Relaxed point defects in Ba5Nb5O14 (P2/m)

Each is one defect in a periodic cell, named by the atoms that it adds and removes. Nearby atoms may have rearranged, and its site needn't be the most stable one. Unless it was free, the lattice is the bulk crystal's, which may come from another functional.

One O vacancy (Ba15Nb15O41, net moment 0.1 μB), relaxed in r2SCAN:
71
Lattice="-0.0017 4.0916 9.171 9.1745 4.0916 0.0239 -9.1728 4.0916 -9.1949" pbc="T T T"
Ba -0.024 8.164 -9.157
O -4.621 6.136 -9.146
Nb -2.765 6.134 -8.248
Ba -5.516 4.072 -7.316
O -0.949 6.137 -7.307
O -3.716 6.139 -6.435
Nb 0.882 6.136 -6.358
O 0.883 8.192 -6.358
Ba -1.859 4.089 -5.498
O -6.427 6.138 -5.47
Ba -1.865 8.172 -5.51
O 2.73 6.138 -5.434
O -4.597 4.092 -4.581
Nb -4.597 6.138 -4.576
Nb 4.579 6.134 -4.553
O -4.591 8.182 -4.587
O -2.755 6.138 -3.698
Ba 1.837 4.099 -3.639
Ba 1.848 8.174 -3.634
O -0.885 4.093 -2.802
Nb -0.904 6.139 -2.78
O -0.892 8.183 -2.805
O -5.466 6.146 -2.724
O 3.712 6.134 -2.703
Nb -0.93 10.228 -2.74
O 0.936 2.045 -1.789
Ba -3.66 4.09 -1.838
Ba 5.512 4.104 -1.813
O 0.937 6.139 -1.836
Ba -3.661 8.173 -1.837
O 0.932 10.229 -1.832
O -1.871 2.044 -0.895
O 2.735 4.093 -0.872
Nb -6.43 6.138 -0.911
O -1.851 6.145 -0.889
Nb 2.741 6.136 -0.884
O -6.441 8.183 -0.895
O 2.749 8.183 -0.897
O -1.86 10.221 -0.9
Ba -0.028 4.116 0.008
O -4.6 6.139 0.001
O 4.574 6.137 0.027
Ba -0.003 8.178 0.024
O -2.766 4.093 0.916
O 6.408 4.089 0.941
Nb -2.762 6.139 0.912
Nb 6.413 6.14 0.935
O 1.827 6.152 0.92
O -2.767 8.184 0.921
O 1.829 10.214 0.92
O -0.948 2.046 1.843
Ba 3.656 4.109 1.875
O -0.951 6.138 1.87
Ba 3.638 8.185 1.865
O -3.728 6.13 2.733
O 5.451 6.143 2.749
Nb 0.889 2.045 2.806
O 0.884 4.084 2.816
Nb 0.886 6.14 2.817
O 0.868 8.183 2.845
Ba -1.864 4.105 3.66
O 2.731 6.137 3.737
Nb 4.584 6.141 4.606
O 4.578 8.185 4.608
Ba 1.847 4.095 5.533
O -2.755 6.136 5.466
O 6.426 6.139 5.488
O -0.889 4.091 6.369
Nb -0.902 6.137 6.389
O 3.73 6.134 6.462
Nb 2.763 6.137 8.236
